Relaxed structures from a DFT study of an As dangling bond (backed by three Ga) near the interface of HfO2 on GaAs(110)

They can include metastable forms and reference structures, such as a clean host or a free molecule. Learned potentials proposed many of the starting structures, and made any amorphous part.

A reaction's end (As48Ga48H5Hf39O78, charge +1), relaxed in HSE06 under constraints:
218
Lattice="11.3358 0 0 0 12.0234 0 -0.0142 0.5917 27.5038" pbc="T T T"
Ga 8.245 2.324 0.086
As 7.189 0.105 0.172
As 1.245 0.099 0.3
As 6.882 4.356 0.291
Ga 2.837 2.027 0.43
As 1.349 4.029 0.426
Ga 8.776 10.29 0.49
Ga 8.507 6.124 0.581
Ga 2.647 10.143 0.564
As 1.288 8.067 0.716
As 7.387 8.288 0.652
Ga 2.644 6.026 0.779
As 9.809 2.163 2.199
Ga 5.826 0.168 2.277
Ga 0.014 0.225 2.388
As 4.292 2.11 2.423
Ga 11.318 4.077 2.431
Ga 5.662 4.16 2.426
As 4.308 10.22 2.366
As 4.328 6.199 2.494
Ga 5.717 8.224 2.473
As 9.932 6.137 2.562
As 9.975 10.213 2.614
Ga 11.274 8.16 2.704
Ga 8.516 2.156 4.318
As 1.419 0.197 4.427
As 7.085 0.167 4.391
Ga 2.903 2.155 4.442
As 7.072 4.137 4.431
As 1.451 4.16 4.404
Ga 2.87 10.23 4.401
Ga 8.465 6.139 4.514
Ga 2.867 6.18 4.481
As 7.103 8.179 4.498
Ga 8.479 10.201 4.54
As 1.474 8.2 4.567
As 9.928 2.181 6.345
Ga 5.673 0.175 6.397
Ga 0.024 4.175 6.402
As 4.243 10.209 6.434
Ga 0.015 0.187 6.461
As 4.253 2.168 6.479
Ga 5.674 4.163 6.457
As 4.272 6.177 6.486
As 9.931 6.177 6.469
Ga 0.012 8.185 6.537
Ga 5.656 8.203 6.48
As 9.945 10.197 6.505
Ga 8.508 2.187 8.363
As 1.451 4.191 8.387
As 7.106 12.192 8.378
As 1.4 0.182 8.495
Ga 2.832 2.168 8.484
As 7.081 4.181 8.457
Ga 2.86 6.192 8.501
Ga 8.497 6.19 8.466
As 1.44 8.185 8.516
As 7.085 8.207 8.469
Ga 2.824 10.214 8.454
Ga 8.53 10.192 8.516
As 9.968 2.211 10.336
Ga 0.053 4.208 10.373
Ga 5.619 4.183 10.45
Ga 5.663 12.198 10.356
As 4.23 2.161 10.491
As 4.255 6.215 10.521
As 9.921 6.18 10.453
Ga 0.043 8.148 10.537
Ga 5.635 8.244 10.459
As 4.19 10.226 10.473
As 9.987 10.166 10.513
Ga 0.01 12.214 10.552
As 7.277 12.192 12.206
Ga 8.485 2.29 12.254
As 1.516 4.18 12.331
As 7.018 4.204 12.444
Ga 8.375 6.223 12.361
As 7.015 8.238 12.455
Ga 8.562 10.127 12.506
Ga 2.726 10.22 12.502
Ga 2.897 2.14 12.591
Ga 2.962 6.153 12.65
As 1.448 8.124 12.568
As 1.354 12.242 12.643
Ga 5.673 12.112 13.932
As 10.008 2.352 14.197
Ga 11.32 4.509 14.152
As 9.667 6.255 14.402
Ga 11.176 8.207 14.42
As 4.155 10.243 14.408
Ga 5.683 4.172 14.536
Ga 5.637 8.256 14.511
As 4.341 2.07 14.563
Ga 11.114 12.244 14.631
As 4.284 6.196 14.746
As 9.788 10.204 14.677
H 8.963 2.417 15.289
O 1.146 5.062 15.435
O 6.467 11.695 15.602
H 6.602 8.473 15.723
O 7.011 4.144 15.963
O 0.404 8.034 16.308
O 0.082 0.748 16.508
Hf 4.372 11.952 16.618
Hf 8.324 5.63 16.733
Hf 1.576 6.272 16.817
O 8.662 7.907 17.211
O 9.057 3.833 17.304
Hf 10.24 9.079 17.328
O 6.532 6.318 17.442
Hf 7.234 11.628 17.382
O 3.083 1.217 17.464
O 5.862 1.212 17.468
O 2.74 10.781 17.482
Hf 10.39 2.349 17.64
Hf 6.928 2.882 17.623
O 3.247 7.508 17.635
O 8.534 1.327 17.691
O 2.903 4.937 17.695
O 5.375 10.533 17.777
O 8.98 10.671 17.811
O 5.101 3.803 17.879
Hf 4.641 5.961 18.021
O 0.258 5.57 18.058
Hf 1.301 12.222 18.054
O 1.082 2.483 18.203
Hf 3.209 3.044 18.377
Hf 3.708 9.32 18.473
O 8.727 5.97 18.735
O 0.064 10.445 18.671
Hf 7.431 7.584 18.926
O 10.819 0.96 19.125
O 10.639 7.965 19.054
O 5.285 7.775 19.24
O 7.265 11.802 19.485
Hf 10.556 5.957 19.638
Hf 9.334 11.718 19.592
O 7.163 3.235 19.663
O 10.423 3.482 19.672
O 2.162 9.096 19.865
O 7.69 9.286 19.885
O 1.937 0.699 19.983
O 4.338 2.162 20.047
O 2.254 3.771 20.042
O 4.905 5.254 19.998
O 4.212 10.378 20.219
Hf 0.724 2.43 20.427
Hf 0.172 9.184 20.366
Hf 6.284 10.492 20.642
O 7.254 6.827 20.825
Hf 8.783 3.409 20.924
O 8.947 1.271 20.977
Hf 5.528 3.475 20.956
O 0.677 6.384 21.049
O 10.134 10.621 21.08
Hf 3.499 0.6 21.233
O 9.409 5.3 21.223
Hf 5.27 6.833 21.259
O 3.298 7.082 21.452
Hf 2.284 5.171 21.556
O 5.434 12.128 21.596
O 10.067 8.061 21.672
Hf 3.134 9.174 21.739
O 5.298 8.846 21.889
O 0.172 1.299 22.083
O 0.927 3.695 22.116
O 7.219 4.348 22.113
O 1.151 8.93 22.23
O 4.112 4.275 22.252
O 7.541 10.868 22.333
O 2.915 1.858 22.607
Hf 8.185 6.268 22.572
O 3.07 11.069 22.565
O 5.946 2.332 22.714
Hf 9.203 9.589 22.725
Hf 9.678 0.916 22.867
O 9.319 3.005 22.856
Hf 0.21 7.254 23.04
O 5.869 6.533 23.195
O 7.753 8.278 23.316
O 1.793 5.907 23.376
Hf 6.274 12.284 23.382
O 9.999 6.064 23.606
Hf 0.979 2.408 23.738
O 10.034 11.153 23.796
Hf 5.829 8.655 23.933
Hf 4.241 3.047 23.967
Hf 7.587 3.192 23.988
O 3.556 8.832 23.956
O 7.916 1.149 24.052
O 10.25 8.602 24.172
O 5.544 10.619 24.278
O 4.624 0.963 24.504
O 7.822 5.322 24.472
Hf 3.442 11.393 24.544
O 10.737 1.452 24.608
O 1.731 12.43 24.673
O 2.444 3.223 24.844
O 4.022 5.054 24.789
O 0.205 4.228 24.887
O 5.932 3.55 25.026
Hf 5.832 5.704 25.189
O 0.883 7.276 25.165
Hf 9.835 5.082 25.346
Hf 2.047 5.257 25.27
O 0.945 9.859 25.33
Hf 11.314 11.669 25.38
O 5.801 7.643 25.602
Hf 2.543 8.547 25.652
O 8.827 3.378 25.792
Hf 10.736 8.558 26.061
O 3.384 10.327 26.3
O 3.125 6.785 26.413
O 9.754 6.753 26.563
O 10.029 10.424 26.602
H 3.903 2.57 26.8
H 5.93 10.974 26.876
H 5.929 10.196 26.956
